Relaxed structures from a DFT study of an adlayer of NH2 on Ir(211)

They can include metastable forms and reference structures, such as a clean host or a free molecule. Learned potentials proposed many of the starting structures, and made any amorphous part.

A slab (H24Ir72N12), relaxed in rev-vdW-DF2 with the first 36 atoms held:
108
Lattice="10.5678 0 0 -2.1136 10.3543 0 0 0 25" pbc="T T F"
Ir 9.511 0.863 6
Ir 7.397 2.589 6
Ir 5.284 4.314 6
Ir 3.17 6.04 6
Ir 1.057 7.766 6
Ir -1.057 9.492 6
Ir 3.523 0 6.788
Ir 1.409 1.726 6.788
Ir -0.705 3.451 6.788
Ir 7.75 5.177 6.788
Ir 5.636 6.903 6.788
Ir 3.523 8.629 6.788
Ir 5.988 0.863 7.575
Ir 3.875 2.589 7.575
Ir 1.761 4.314 7.575
Ir -0.352 6.04 7.575
Ir 8.102 7.766 7.575
Ir 5.988 9.492 7.575
Ir 0 0 8.363
Ir 8.454 1.726 8.363
Ir 6.341 3.451 8.363
Ir 4.227 5.177 8.363
Ir 2.114 6.903 8.363
Ir 0 8.629 8.363
Ir 2.466 0.863 9.151
Ir 0.352 2.589 9.151
Ir 8.806 4.314 9.151
Ir 6.693 6.04 9.151
Ir 4.579 7.766 9.151
Ir 2.466 9.492 9.151
Ir 7.045 0 9.938
Ir 4.932 1.726 9.938
Ir 2.818 3.451 9.938
Ir 0.705 5.177 9.938
Ir -1.409 6.903 9.938
Ir 7.045 8.629 9.938
Ir 9.493 0.852 10.697
Ir 7.383 2.576 10.711
Ir 5.276 4.303 10.696
Ir 3.158 6.027 10.689
Ir 1.045 7.761 10.684
Ir -1.062 9.488 10.685
Ir 1.392 1.728 11.506
Ir 9.848 3.445 11.505
Ir 7.731 5.153 11.517
Ir 5.618 6.895 11.506
Ir 3.508 8.628 11.504
Ir 1.393 10.332 11.514
Ir 3.865 2.576 12.298
Ir 1.75 4.315 12.317
Ir -0.36 6.034 12.307
Ir 8.111 7.751 12.295
Ir 6.009 9.503 12.291
Ir 5.988 0.862 12.377
Ir -0.001 0.026 13.012
Ir 6.314 3.434 13.049
Ir 4.225 5.2 13.029
Ir 2.113 6.919 13.024
Ir -0.016 8.605 13.027
Ir 8.434 1.725 13.071
Ir 2.396 0.832 13.817
Ir 8.756 4.305 13.833
Ir 6.624 6.031 13.823
Ir 4.551 7.747 13.817
Ir 2.398 9.483 13.829
Ir 0.329 2.587 13.852
Ir 2.874 3.498 14.622
Ir 0.764 5.272 14.612
Ir 7.233 8.679 14.6
Ir 4.841 1.811 14.65
Ir -1.378 6.899 14.693
Ir 5.063 10.238 14.694
H 3.1 5.946 15.609
H -0.432 9.566 15.65
N 1.879 0.219 15.725
H 5.662 4.603 15.716
H 1.422 8.068 15.727
H 9.507 0.76 15.806
N -0.021 2.263 15.848
H 7.914 2.912 15.766
N 8.319 3.854 15.797
N 2.462 5.157 15.778
N 6.05 5.556 15.779
N 4.529 8.441 15.765
N 1.994 8.922 15.771
N 6.78 10.255 15.836
H 0.971 0.647 15.957
H 5.232 6.131 16.014
N 6.168 1.08 16.064
H 7.569 4.482 16.125
H 3.53 8.546 16.139
N 3.602 2.393 16.208
H 9.83 2.944 16.163
N -0.372 5.875 16.195
N 7.957 7.62 16.19
H 1.405 9.642 16.213
H 0.832 2.472 16.383
H 5.242 8.124 16.431
H 3.008 1.581 16.486
H 7.354 6.835 16.513
H 6.745 1.77 16.557
H -0.979 5.112 16.555
H 5.679 0.51 16.765
H 2.321 5.005 16.783
H 6.62 9.998 16.82
H 0.067 6.418 16.946
H 4.024 2.879 17.006
H 8.394 8.131 16.963

A slab (H24Ir72N12), relaxed in rev-vdW-DF2 with the first 36 atoms held:
108
Lattice="10.5678 0 0 -2.1136 10.3543 0 0 0 25" pbc="T T F"
Ir 9.511 0.863 6
Ir 7.397 2.589 6
Ir 5.284 4.314 6
Ir 3.17 6.04 6
Ir 1.057 7.766 6
Ir -1.057 9.492 6
Ir 3.523 0 6.788
Ir 1.409 1.726 6.788
Ir -0.705 3.451 6.788
Ir 7.75 5.177 6.788
Ir 5.636 6.903 6.788
Ir 3.523 8.629 6.788
Ir 5.988 0.863 7.575
Ir 3.875 2.589 7.575
Ir 1.761 4.314 7.575
Ir -0.352 6.04 7.575
Ir 8.102 7.766 7.575
Ir 5.988 9.492 7.575
Ir 0 0 8.363
Ir 8.454 1.726 8.363
Ir 6.341 3.451 8.363
Ir 4.227 5.177 8.363
Ir 2.114 6.903 8.363
Ir 0 8.629 8.363
Ir 2.466 0.863 9.151
Ir 0.352 2.589 9.151
Ir 8.806 4.314 9.151
Ir 6.693 6.04 9.151
Ir 4.579 7.766 9.151
Ir 2.466 9.492 9.151
Ir 7.045 0 9.938
Ir 4.932 1.726 9.938
Ir 2.818 3.451 9.938
Ir 0.705 5.177 9.938
Ir -1.409 6.903 9.938
Ir 7.045 8.629 9.938
Ir 9.5 0.85 10.692
Ir 7.389 2.58 10.689
Ir 5.28 4.306 10.692
Ir 3.159 6.027 10.692
Ir 1.048 7.757 10.689
Ir -1.061 9.483 10.692
Ir 1.395 1.716 11.513
Ir 9.855 3.439 11.508
Ir 7.736 5.149 11.52
Ir 5.622 6.894 11.513
Ir 3.515 8.616 11.508
Ir 1.395 10.327 11.52
Ir 5.98 0.855 12.311
Ir 3.871 2.579 12.31
Ir 1.75 4.31 12.318
Ir -0.36 6.032 12.311
Ir 8.098 7.756 12.31
Ir 5.977 9.487 12.318
Ir 10.561 0.009 13.021
Ir 8.459 1.74 13.028
Ir 6.32 3.423 13.033
Ir 4.221 5.186 13.021
Ir 2.119 6.917 13.028
Ir -0.021 8.6 13.033
Ir 2.407 0.832 13.82
Ir 8.762 4.29 13.837
Ir 6.634 6.01 13.82
Ir 2.421 9.467 13.837
Ir 0.341 2.586 13.856
Ir 4.568 7.763 13.856
Ir 7.121 0.106 14.626
Ir 2.886 3.501 14.62
Ir 0.779 5.283 14.626
Ir 7.113 8.678 14.62
Ir 4.94 1.739 14.695
Ir -1.401 6.916 14.695
H 5.842 4.402 15.626
H -0.5 9.581 15.627
N 1.879 0.218 15.717
N 6.105 5.395 15.716
H 9.467 0.731 15.806
N 0.006 2.263 15.847
H 7.858 2.89 15.766
N 8.343 3.798 15.783
N 2.445 5.11 15.827
H 3.126 5.909 15.806
N 4.233 7.44 15.848
H 1.518 8.067 15.767
N 2.002 8.976 15.783
N 6.673 10.287 15.827
H 1.004 0.7 15.981
H 5.23 5.875 15.979
H 9.814 2.91 16.148
H 7.648 4.474 16.146
H 3.473 8.088 16.148
H 1.307 9.653 16.145
N 5.967 0.727 16.192
N 3.66 2.424 16.182
N -0.374 5.904 16.192
N 7.886 7.599 16.182
H 0.843 2.52 16.386
H 5.07 7.697 16.386
H 3.084 1.615 16.493
H 7.31 6.79 16.492
H -0.958 5.136 16.572
H 3.269 10.314 16.572
H 2.24 4.871 16.805
H 6.468 10.048 16.805
H 6.409 1.278 16.936
H 0.068 6.454 16.936
H 4.076 2.934 16.968
H 8.301 8.109 16.968

A slab (H24Ir72N12), relaxed in rev-vdW-DF2 with the first 36 atoms held:
108
Lattice="10.5678 0 0 -2.1136 10.3543 0 0 0 25" pbc="T T F"
Ir 9.511 0.863 6
Ir 7.397 2.589 6
Ir 5.284 4.314 6
Ir 3.17 6.04 6
Ir 1.057 7.766 6
Ir -1.057 9.492 6
Ir 3.523 0 6.788
Ir 1.409 1.726 6.788
Ir -0.705 3.451 6.788
Ir 7.75 5.177 6.788
Ir 5.636 6.903 6.788
Ir 3.523 8.629 6.788
Ir 5.988 0.863 7.575
Ir 3.875 2.589 7.575
Ir 1.761 4.314 7.575
Ir -0.352 6.04 7.575
Ir 8.102 7.766 7.575
Ir 5.988 9.492 7.575
Ir 0 0 8.363
Ir 8.454 1.726 8.363
Ir 6.341 3.451 8.363
Ir 4.227 5.177 8.363
Ir 2.114 6.903 8.363
Ir 0 8.629 8.363
Ir 2.466 0.863 9.151
Ir 0.352 2.589 9.151
Ir 8.806 4.314 9.151
Ir 6.693 6.04 9.151
Ir 4.579 7.766 9.151
Ir 2.466 9.492 9.151
Ir 7.045 0 9.938
Ir 4.932 1.726 9.938
Ir 2.818 3.451 9.938
Ir 0.705 5.177 9.938
Ir -1.409 6.903 9.938
Ir 7.045 8.629 9.938
Ir 9.508 0.845 10.682
Ir 7.375 2.569 10.703
Ir 5.269 4.292 10.72
Ir 3.167 6.022 10.682
Ir 1.034 7.746 10.703
Ir -1.071 9.469 10.72
Ir 1.391 1.712 11.525
Ir 9.859 3.437 11.47
Ir 7.714 5.171 11.486
Ir 5.618 6.889 11.525
Ir 3.518 8.614 11.47
Ir 1.373 10.349 11.486
Ir 6.001 0.876 12.286
Ir 3.859 2.579 12.322
Ir 1.765 4.307 12.318
Ir -0.34 6.053 12.286
Ir 8.086 7.756 12.322
Ir 5.992 9.485 12.318
Ir 10.551 0.011 13.034
Ir 8.474 1.73 13.03
Ir 4.21 5.188 13.034
Ir 2.133 6.907 13.03
Ir 6.388 3.484 13.085
Ir 0.047 8.661 13.085
Ir 8.816 4.316 13.725
Ir 2.476 9.493 13.725
Ir 2.438 0.865 13.878
Ir 0.293 2.567 13.851
Ir 6.665 6.042 13.878
Ir 4.52 7.744 13.851
Ir 7.059 0.007 14.611
Ir 2.836 3.509 14.625
Ir 0.718 5.184 14.611
Ir 7.063 8.686 14.625
Ir 4.867 1.594 14.779
Ir 9.094 6.771 14.779
N 6.27 3.041 15.078
N -0.07 8.218 15.078
H 7.172 2.67 15.41
H 0.831 7.847 15.41
H 6.024 3.972 15.579
H -0.317 9.149 15.579
N 1.901 0.34 15.817
H 9.41 0.727 15.815
N 2.38 5.114 15.826
N 6.129 5.517 15.818
H 3.069 5.904 15.814
N 6.607 10.291 15.826
N -0.246 2.288 15.861
N 3.981 7.465 15.861
H 9.428 2.784 15.993
H 3.087 7.961 15.993
N 5.86 0.485 16.246
H 1.099 0.882 16.161
N 3.779 2.631 16.23
N -0.481 5.662 16.246
H 5.326 6.059 16.161
N 8.007 7.808 16.23
H 0.431 2.805 16.44
H 4.658 7.982 16.44
H 2.684 0.383 16.477
H 6.912 5.56 16.477
H 9.527 4.913 16.66
H 3.186 10.09 16.66
H 3.197 2.043 16.834
H 4.344 3.276 16.796
H 2.178 4.863 16.803
H 7.425 7.221 16.834
H 8.571 8.453 16.796
H 6.405 10.04 16.803
H 6.292 1.048 16.99
H -0.049 6.225 16.99

A slab (H28Ir72N14), relaxed in rev-vdW-DF2 with the first 36 atoms held:
114
Lattice="10.5678 0 0 -2.1136 10.3543 0 0 0 25" pbc="T T F"
Ir 9.511 0.863 6
Ir 7.397 2.589 6
Ir 5.284 4.314 6
Ir 3.17 6.04 6
Ir 1.057 7.766 6
Ir -1.057 9.492 6
Ir 3.523 0 6.788
Ir 1.409 1.726 6.788
Ir -0.705 3.451 6.788
Ir 7.75 5.177 6.788
Ir 5.636 6.903 6.788
Ir 3.523 8.629 6.788
Ir 5.988 0.863 7.575
Ir 3.875 2.589 7.575
Ir 1.761 4.314 7.575
Ir -0.352 6.04 7.575
Ir 8.102 7.766 7.575
Ir 5.988 9.492 7.575
Ir 0 0 8.363
Ir 8.454 1.726 8.363
Ir 6.341 3.451 8.363
Ir 4.227 5.177 8.363
Ir 2.114 6.903 8.363
Ir 0 8.629 8.363
Ir 2.466 0.863 9.151
Ir 0.352 2.589 9.151
Ir 8.806 4.314 9.151
Ir 6.693 6.04 9.151
Ir 4.579 7.766 9.151
Ir 2.466 9.492 9.151
Ir 7.045 0 9.938
Ir 4.932 1.726 9.938
Ir 2.818 3.451 9.938
Ir 0.705 5.177 9.938
Ir -1.409 6.903 9.938
Ir 7.045 8.629 9.938
Ir 9.492 0.831 10.737
Ir 7.388 2.558 10.697
Ir 5.27 4.303 10.673
Ir 3.161 6.03 10.678
Ir 1.038 7.756 10.698
Ir -1.077 9.475 10.735
Ir 1.407 1.711 11.51
Ir 9.864 3.427 11.466
Ir 7.717 5.164 11.465
Ir 5.624 6.893 11.518
Ir 3.522 8.607 11.521
Ir 1.407 10.332 11.529
Ir 5.978 0.859 12.341
Ir 3.872 2.587 12.294
Ir 1.768 4.324 12.308
Ir -0.355 6.063 12.275
Ir 8.091 7.76 12.35
Ir 5.979 9.465 12.334
Ir 6.325 3.432 13.008
Ir 4.221 5.163 12.983
Ir 2.111 6.898 13.007
Ir 0.061 0.073 13.075
Ir 8.504 1.787 13.09
Ir 0.042 8.672 13.061
Ir 8.792 4.311 13.7
Ir 6.658 5.928 13.825
Ir 2.503 0.908 13.88
Ir 0.366 2.638 13.852
Ir 4.547 7.697 13.852
Ir 2.479 9.446 13.866
Ir 2.902 3.558 14.615
Ir 0.692 5.209 14.588
Ir 4.94 1.81 14.666
Ir 4.879 10.331 14.733
Ir 9.014 6.685 14.761
Ir 6.931 8.473 14.754
N -0.185 8.148 15.023
N 8.193 10.034 15.047
N 8.074 1.683 15.097
H 7.44 2.457 15.345
H 0.692 7.686 15.275
H 9.971 0.519 15.533
H -1.499 9.839 15.539
H 5.506 4.584 15.615
H -0.28 8.977 15.643
H 8.877 1.683 15.745
N 2.336 5.148 15.778
N 6.303 5.208 15.784
H 3.08 5.973 15.765
N 4.19 7.036 15.774
N 2.176 0.462 15.908
N 0.007 2.44 15.944
N 2.238 8.97 15.907
H 7.081 4.564 15.981
H 2.287 7.956 16.03
H 5.02 6.54 16.137
N 5.795 0.757 16.193
N 3.989 2.861 16.213
H 9.903 3.183 16.17
N -0.474 5.681 16.248
H 1.319 9.263 16.236
H 1.463 1.08 16.308
N 7.844 7.434 16.268
N 5.874 9.389 16.264
H 0.86 2.764 16.424
H 3.946 7.816 16.39
H 3.031 0.603 16.452
H 3.12 10.268 16.515
H 4.52 3.561 16.745
H 9.537 4.971 16.732
H 7.219 6.704 16.656
H 2.128 4.891 16.755
H 6.267 1.285 16.937
H 3.507 2.248 16.879
H 5.324 8.758 16.853
H 6.441 10.005 16.863
H -0.045 6.298 16.95
H 8.318 7.995 16.988

A slab (H28Ir72N14), relaxed in rev-vdW-DF2 with the first 36 atoms held:
114
Lattice="10.5678 0 0 -2.1136 10.3543 0 0 0 25" pbc="T T F"
Ir 9.511 0.863 6
Ir 7.397 2.589 6
Ir 5.284 4.314 6
Ir 3.17 6.04 6
Ir 1.057 7.766 6
Ir -1.057 9.492 6
Ir 3.523 0 6.788
Ir 1.409 1.726 6.788
Ir -0.705 3.451 6.788
Ir 7.75 5.177 6.788
Ir 5.636 6.903 6.788
Ir 3.523 8.629 6.788
Ir 5.988 0.863 7.575
Ir 3.875 2.589 7.575
Ir 1.761 4.314 7.575
Ir -0.352 6.04 7.575
Ir 8.102 7.766 7.575
Ir 5.988 9.492 7.575
Ir 0 0 8.363
Ir 8.454 1.726 8.363
Ir 6.341 3.451 8.363
Ir 4.227 5.177 8.363
Ir 2.114 6.903 8.363
Ir 0 8.629 8.363
Ir 2.466 0.863 9.151
Ir 0.352 2.589 9.151
Ir 8.806 4.314 9.151
Ir 6.693 6.04 9.151
Ir 4.579 7.766 9.151
Ir 2.466 9.492 9.151
Ir 7.045 0 9.938
Ir 4.932 1.726 9.938
Ir 2.818 3.451 9.938
Ir 0.705 5.177 9.938
Ir -1.409 6.903 9.938
Ir 7.045 8.629 9.938
Ir 9.504 0.846 10.671
Ir 7.371 2.577 10.691
Ir 5.261 4.293 10.735
Ir 3.157 6.01 10.737
Ir 1.05 7.741 10.703
Ir -1.062 9.482 10.677
Ir 1.398 1.717 11.52
Ir 9.866 3.428 11.46
Ir 7.715 5.17 11.479
Ir 5.621 6.895 11.512
Ir 3.502 8.629 11.515
Ir 1.391 10.335 11.528
Ir 5.982 0.853 12.3
Ir 3.852 2.583 12.339
Ir -0.335 6.048 12.313
Ir 8.11 7.764 12.3
Ir 5.992 9.489 12.294
Ir 1.752 4.299 12.351
Ir 8.451 1.728 12.994
Ir -0.015 8.614 13.02
Ir 8.443 10.344 12.98
Ir 6.386 3.486 13.092
Ir 4.291 5.242 13.082
Ir 2.171 6.964 13.06
Ir 8.809 4.285 13.706
Ir 2.396 0.812 13.827
Ir 0.264 2.532 13.857
Ir 6.738 6.075 13.869
Ir 4.608 7.809 13.858
Ir 2.411 9.506 13.89
Ir 7.099 0.056 14.595
Ir -1.394 6.925 14.638
Ir 7.131 8.73 14.613
Ir 0.552 5.028 14.735
Ir 4.933 1.655 14.756
Ir 2.7 3.292 14.763
N 1.708 6.664 15.021
N 6.402 3.072 15.1
N 4.02 4.814 15.06
H 1.06 7.43 15.238
H 7.279 2.577 15.323
H 4.885 4.478 15.479
H 3.817 5.681 15.595
H -0.251 9.516 15.63
N 1.786 0.183 15.733
H 6.371 3.971 15.679
H 2.511 6.683 15.668
H 0.775 0.345 15.751
H 9.342 0.793 15.845
N -0.354 2.083 15.813
N 6.584 10.261 15.833
N 6.536 5.588 15.91
N 4.295 7.515 15.905
N 2.083 9.249 15.98
N 6.025 0.663 16.21
H 9.63 2.856 16.154
N -0.673 5.791 16.225
N 8.299 8.056 16.16
H 3.653 8.267 16.207
N 3.663 2.26 16.253
N 1.626 4.186 16.275
H 1.675 8.384 16.338
H 1.405 9.964 16.268
H 0.448 1.986 16.447
H 7.421 5.684 16.412
H 5.834 6.153 16.395
H 5.177 7.743 16.382
H 3.047 1.496 16.593
H 9.276 5.091 16.646
H -1.722 8.788 16.627
H 3.309 10.243 16.592
H 2.174 4.853 16.834
H 6.34 9.975 16.793
H 6.491 1.255 16.907
H 1.088 3.581 16.901
H 7.839 7.473 16.868
H 4.067 2.821 17.013
H -0.199 6.316 16.971

A slab (H28Ir72N14), relaxed in rev-vdW-DF2 with the first 36 atoms held:
114
Lattice="10.5678 0 0 -2.1136 10.3543 0 0 0 25" pbc="T T F"
Ir 9.511 0.863 6
Ir 7.397 2.589 6
Ir 5.284 4.314 6
Ir 3.17 6.04 6
Ir 1.057 7.766 6
Ir -1.057 9.492 6
Ir 3.523 0 6.788
Ir 1.409 1.726 6.788
Ir -0.705 3.451 6.788
Ir 7.75 5.177 6.788
Ir 5.636 6.903 6.788
Ir 3.523 8.629 6.788
Ir 5.988 0.863 7.575
Ir 3.875 2.589 7.575
Ir 1.761 4.314 7.575
Ir -0.352 6.04 7.575
Ir 8.102 7.766 7.575
Ir 5.988 9.492 7.575
Ir 0 0 8.363
Ir 8.454 1.726 8.363
Ir 6.341 3.451 8.363
Ir 4.227 5.177 8.363
Ir 2.114 6.903 8.363
Ir 0 8.629 8.363
Ir 2.466 0.863 9.151
Ir 0.352 2.589 9.151
Ir 8.806 4.314 9.151
Ir 6.693 6.04 9.151
Ir 4.579 7.766 9.151
Ir 2.466 9.492 9.151
Ir 7.045 0 9.938
Ir 4.932 1.726 9.938
Ir 2.818 3.451 9.938
Ir 0.705 5.177 9.938
Ir -1.409 6.903 9.938
Ir 7.045 8.629 9.938
Ir 9.489 0.843 10.734
Ir 7.386 2.566 10.728
Ir 5.278 4.294 10.703
Ir 3.166 6.022 10.674
Ir 1.045 7.748 10.672
Ir -1.088 9.484 10.697
Ir 1.403 1.705 11.514
Ir 9.861 3.444 11.515
Ir 7.733 5.172 11.528
Ir 5.614 6.885 11.525
Ir 3.524 8.611 11.478
Ir 1.395 10.338 11.472
Ir 6.004 0.864 12.334
Ir 3.885 2.575 12.306
Ir 1.767 4.311 12.293
Ir -0.344 6.046 12.291
Ir 8.083 7.765 12.301
Ir 5.961 9.482 12.347
Ir 4.207 5.163 13.01
Ir 2.11 6.895 12.99
Ir -0.005 8.617 12.994
Ir 0.039 0.05 13.059
Ir 8.517 1.805 13.074
Ir 6.384 3.509 13.06
Ir 2.428 9.415 13.729
Ir 2.49 0.77 13.828
Ir 0.4 2.627 13.861
Ir 8.843 4.368 13.867
Ir 6.663 6.048 13.871
Ir 4.49 7.701 13.867
Ir 2.853 3.478 14.603
Ir 0.785 5.292 14.638
Ir -1.358 6.978 14.614
Ir 4.802 1.584 14.743
Ir 6.974 8.513 14.739
Ir 4.791 10.183 14.759
N 8.13 1.441 15.043
N 5.93 3.24 15.029
N 8.261 10.017 15.038
H 5.273 3.992 15.254
H 7.628 2.222 15.451
H -1.441 9.688 15.459
H 10.117 0.469 15.616
H 8.995 1.429 15.608
H 1.043 7.665 15.594
H 6.757 3.383 15.655
H 0.124 9.354 15.724
N 2.363 0.017 15.839
N 0.333 6.941 15.788
N 3.837 7.211 15.805
N 0.238 2.204 15.915
N 8.515 4.032 15.915
N 2.352 4.954 15.911
H 2.981 5.843 15.927
N 6.24 5.757 15.92
H 5.248 5.55 16.058
H 3.237 7.978 16.131
H 3.324 0.038 16.201
H 0.994 1.544 16.168
N 3.599 2.457 16.221
H 9.197 3.343 16.249
N 8.083 7.543 16.216
N 5.761 0.61 16.298
H 6.785 4.961 16.265
N 5.879 9.313 16.279
H 8.735 4.899 16.42
H 4.649 7.157 16.431
H 0.435 3.058 16.45
H 7.357 6.854 16.563
H 2.954 1.802 16.68
H 0.214 6.799 16.799
H 3.108 10.288 16.845
H 6.278 1.223 16.944
H 4.103 3.017 16.918
H 2.143 4.619 16.863
H 8.502 8.146 16.935
H 5.374 8.655 16.878
H 6.395 9.982 16.866

A slab (H28Ir72N14), relaxed in rev-vdW-DF2 with the first 36 atoms held:
114
Lattice="10.5678 0 0 -2.1136 10.3543 0 0 0 25" pbc="T T F"
Ir 9.511 0.863 6
Ir 7.397 2.589 6
Ir 5.284 4.314 6
Ir 3.17 6.04 6
Ir 1.057 7.766 6
Ir -1.057 9.492 6
Ir 3.523 0 6.788
Ir 1.409 1.726 6.788
Ir -0.705 3.451 6.788
Ir 7.75 5.177 6.788
Ir 5.636 6.903 6.788
Ir 3.523 8.629 6.788
Ir 5.988 0.863 7.575
Ir 3.875 2.589 7.575
Ir 1.761 4.314 7.575
Ir -0.352 6.04 7.575
Ir 8.102 7.766 7.575
Ir 5.988 9.492 7.575
Ir 0 0 8.363
Ir 8.454 1.726 8.363
Ir 6.341 3.451 8.363
Ir 4.227 5.177 8.363
Ir 2.114 6.903 8.363
Ir 0 8.629 8.363
Ir 2.466 0.863 9.151
Ir 0.352 2.589 9.151
Ir 8.806 4.314 9.151
Ir 6.693 6.04 9.151
Ir 4.579 7.766 9.151
Ir 2.466 9.492 9.151
Ir 7.045 0 9.938
Ir 4.932 1.726 9.938
Ir 2.818 3.451 9.938
Ir 0.705 5.177 9.938
Ir -1.409 6.903 9.938
Ir 7.045 8.629 9.938
Ir 9.502 0.849 10.677
Ir 7.384 2.575 10.699
Ir 5.273 4.297 10.701
Ir 3.161 6.026 10.677
Ir 1.043 7.752 10.699
Ir -1.068 9.474 10.701
Ir 1.394 1.711 11.518
Ir 9.851 3.438 11.515
Ir 7.742 5.167 11.522
Ir 5.621 6.889 11.518
Ir 3.511 8.615 11.515
Ir 1.401 10.344 11.522
Ir 5.986 0.862 12.307
Ir 3.866 2.588 12.307
Ir 1.758 4.307 12.313
Ir -0.355 6.039 12.307
Ir 8.093 7.765 12.307
Ir 5.986 9.484 12.313
Ir 10.549 0.013 13.015
Ir 8.474 1.71 13.018
Ir 6.379 3.488 13.013
Ir 4.208 5.19 13.016
Ir 2.133 6.888 13.018
Ir 0.039 8.666 13.013
Ir 2.419 0.86 13.852
Ir 0.333 2.562 13.857
Ir 8.813 4.282 13.852
Ir 6.646 6.037 13.852
Ir 4.56 7.74 13.857
Ir 2.473 9.459 13.852
Ir 7.111 0.054 14.624
Ir 2.856 3.535 14.627
Ir 0.77 5.231 14.624
Ir 7.083 8.712 14.627
Ir 4.789 1.577 14.783
Ir 9.016 6.754 14.783
N 6.116 3.025 14.949
N -0.225 8.202 14.949
H 6.988 2.608 15.274
H 0.647 7.785 15.275
H 5.934 3.947 15.488
H -0.406 9.123 15.488
N 8.796 0.004 15.803
N 1.885 0.279 15.778
H 9.481 0.79 15.757
N 2.455 5.182 15.803
N 6.112 5.456 15.777
H 3.14 5.968 15.757
N 0.144 2.303 15.909
N 8.519 3.804 15.879
N 4.371 7.48 15.909
N 2.178 8.981 15.879
H 0.97 0.677 16.025
H 8.462 2.789 16.017
H 5.197 5.854 16.025
H 2.121 7.966 16.017
N 5.954 0.622 16.218
H 7.631 4.198 16.192
N -0.387 5.799 16.218
H 1.291 9.376 16.192
H 1.078 2.461 16.305
N 3.763 2.642 16.259
H -0.43 3.07 16.282
H 5.304 7.637 16.306
N 7.99 7.819 16.259
H 3.797 8.247 16.281
H 2.547 0.58 16.5
H 6.774 5.756 16.5
H -0.954 4.986 16.568
H 3.274 10.164 16.569
H 4.369 3.274 16.797
H 2.271 4.956 16.789
H 8.596 8.451 16.798
H 6.499 10.134 16.789
H 3.2 2.094 16.916
H 7.427 7.27 16.916
H 6.36 1.217 16.951
H 0.019 6.394 16.951

A slab (H32Ir72N16), relaxed in rev-vdW-DF2 with the first 36 atoms held:
120
Lattice="10.5678 0 0 -2.1136 10.3543 0 0 0 25" pbc="T T F"
Ir 9.511 0.863 6
Ir 7.397 2.589 6
Ir 5.284 4.314 6
Ir 3.17 6.04 6
Ir 1.057 7.766 6
Ir -1.057 9.492 6
Ir 3.523 0 6.788
Ir 1.409 1.726 6.788
Ir -0.705 3.451 6.788
Ir 7.75 5.177 6.788
Ir 5.636 6.903 6.788
Ir 3.523 8.629 6.788
Ir 5.988 0.863 7.575
Ir 3.875 2.589 7.575
Ir 1.761 4.314 7.575
Ir -0.352 6.04 7.575
Ir 8.102 7.766 7.575
Ir 5.988 9.492 7.575
Ir 0 0 8.363
Ir 8.454 1.726 8.363
Ir 6.341 3.451 8.363
Ir 4.227 5.177 8.363
Ir 2.114 6.903 8.363
Ir 0 8.629 8.363
Ir 2.466 0.863 9.151
Ir 0.352 2.589 9.151
Ir 8.806 4.314 9.151
Ir 6.693 6.04 9.151
Ir 4.579 7.766 9.151
Ir 2.466 9.492 9.151
Ir 7.045 0 9.938
Ir 4.932 1.726 9.938
Ir 2.818 3.451 9.938
Ir 0.705 5.177 9.938
Ir -1.409 6.903 9.938
Ir 7.045 8.629 9.938
Ir 9.492 0.839 10.714
Ir 7.385 2.559 10.716
Ir 5.275 4.293 10.686
Ir 3.164 6.032 10.667
Ir 1.038 7.753 10.686
Ir -1.083 9.473 10.716
Ir 1.41 1.715 11.504
Ir 9.853 3.45 11.504
Ir 7.739 5.178 11.52
Ir 5.625 6.888 11.521
Ir 3.51 8.614 11.521
Ir 1.412 10.344 11.521
Ir 3.88 2.583 12.297
Ir 1.772 4.327 12.305
Ir -0.358 6.043 12.297
Ir 5.972 9.471 12.325
Ir 5.989 0.85 12.359
Ir 8.09 7.763 12.359
Ir 0.043 0.072 13.036
Ir 8.516 1.782 13.036
Ir 6.379 3.502 12.998
Ir 4.209 5.169 12.982
Ir 2.109 6.883 12.982
Ir 0.042 8.676 12.998
Ir 0.38 2.623 13.836
Ir 4.527 7.701 13.839
Ir 2.465 0.879 13.865
Ir 8.823 4.317 13.864
Ir 6.637 6.018 13.878
Ir 2.455 9.432 13.878
Ir 2.863 3.531 14.613
Ir 0.774 5.237 14.613
Ir 6.917 8.527 14.742
Ir 4.858 10.208 14.742
Ir 4.794 1.609 14.761
Ir 9.072 6.745 14.761
N 5.936 3.223 14.94
N -0.142 8.187 14.94
N 8.172 1.443 15.007
N 8.235 10.021 15.007
H 5.288 3.987 15.144
H 0.735 7.704 15.143
H 7.653 2.21 15.416
H -1.478 9.663 15.414
H 10.154 0.493 15.585
H 9.023 1.419 15.582
H 6.774 3.361 15.566
H -0.173 9.035 15.567
N 2.444 5.151 15.78
H 3.143 6.006 15.77
N 4.129 7.212 15.795
N 2.156 0.33 15.904
N 0.205 2.408 15.945
N 8.35 3.901 15.901
N 6.203 5.662 15.928
N 2.196 8.933 15.928
H 5.22 5.394 16.028
H 2.129 7.916 16.026
N 5.841 0.685 16.25
H 1.184 2.356 16.25
H 5.022 6.989 16.245
H 3.73 8.042 16.244
N 3.743 2.657 16.277
H -0.021 3.359 16.255
H 6.74 4.87 16.277
N -0.259 5.925 16.277
N 7.957 7.586 16.25
H 1.313 9.3 16.278
N 5.88 9.358 16.312
H 3.011 0.532 16.423
H 1.392 0.8 16.392
H 8.97 3.249 16.384
H 8.376 4.779 16.422
H 7.285 6.908 16.674
H 3.198 10.244 16.673
H 4.347 3.277 16.831
H 2.236 4.896 16.759
H 0.228 6.64 16.831
H 6.341 1.283 16.92
H 3.157 2.125 16.926
H -0.664 5.245 16.926
H 8.443 8.196 16.92
H 5.359 8.722 16.922
H 6.42 10.021 16.884
